Relaxed structures: P63mc PbI2(0001) [4H polytype] on Pnma PbCl2(001)

2 cells of PbI2(0001) on 1 of PbCl2(001), with [11-20] along [010]; the film is strained by −1.0% and −4.4% in the plane and +2.8% along its normal. The learned potential PET-MAD placed the film on the substrate, for up to three pairs of terminations. DFT then relaxed up to 6 Å on each side of the interface, with the rest of the substrate held and the rest of the film rigid, and the same atoms of each slab alone.

The interface (16 Cl, 16 I and 16 Pb atoms), relaxed in r2SCAN+rVV10:
48
Lattice="4.524 0 0 0 7.5669 0 0 0 60.48" pbc="T T F"
Cl 3.391 7.47 7.801
Cl 1.132 2.604 8.454
Pb 1.129 5.754 8.556
Pb 3.393 1.765 9.988
Cl 3.39 4.725 9.992
Cl 1.132 7.31 10.778
Cl 1.133 3.644 12.39
Pb 3.393 5.584 12.97
Cl 3.393 1.077 13.167
Cl 1.131 6.49 14.525
Pb 1.131 1.983 14.723
Cl 3.393 3.947 15.315
Cl 3.393 0.163 16.905
Pb 1.131 5.766 17.497
Cl 1.131 2.707 17.694
Cl 3.393 4.86 19.052
Pb 3.393 1.801 19.25
Cl 1.135 7.415 19.825
Cl 1.134 3.497 21.425
Cl 3.398 0.939 22.22
Pb 3.386 5.534 22.162
Pb 1.129 1.92 23.682
Cl 1.134 6.381 23.728
Cl 3.394 3.701 24.318
I 3.407 0.676 26.969
I 1.141 4.449 27.127
Pb 3.405 3.217 29.014
Pb 1.146 7.021 28.979
I 3.408 5.797 30.903
I 1.142 1.982 30.957
I 3.416 0.774 34.28
I 1.154 4.558 34.28
Pb 1.153 2 36.228
Pb 3.415 5.783 36.228
I 3.416 3.231 38.179
I 1.154 7.015 38.179
I 3.414 0.7 41.534
I 1.152 4.483 41.534
Pb 3.416 3.255 43.485
Pb 1.154 7.038 43.485
I 1.152 2.022 45.435
I 3.414 5.805 45.435
I 3.416 0.815 48.783
I 1.154 4.598 48.783
Pb 1.154 2.035 50.728
Pb 3.416 5.819 50.728
I 3.415 3.263 52.68
I 1.153 7.046 52.68

The strained slab of P63mc PbI2(0001) [4H polytype] alone (16 I and 8 Pb atoms), relaxed in r2SCAN+rVV10:
24
Lattice="4.524 0 0 0 7.5669 0 0 0 40.32" pbc="T T F"
I 3.416 0.636 7.335
I 1.154 4.419 7.335
Pb 3.419 3.194 9.287
Pb 1.157 6.978 9.286
I 1.154 1.97 11.233
I 3.416 5.756 11.236
I 3.416 0.774 14.586
I 1.154 4.558 14.586
Pb 1.153 2 16.534
Pb 3.415 5.783 16.534
I 3.416 3.231 18.485
I 1.154 7.015 18.485
I 3.414 0.7 21.84
I 1.152 4.483 21.84
Pb 3.416 3.255 23.79
Pb 1.154 7.038 23.79
I 1.152 2.022 25.74
I 3.414 5.805 25.74
I 3.416 0.815 29.089
I 1.154 4.598 29.089
Pb 1.154 2.035 31.034
Pb 3.416 5.819 31.034
I 3.415 3.263 32.985
I 1.153 7.046 32.985
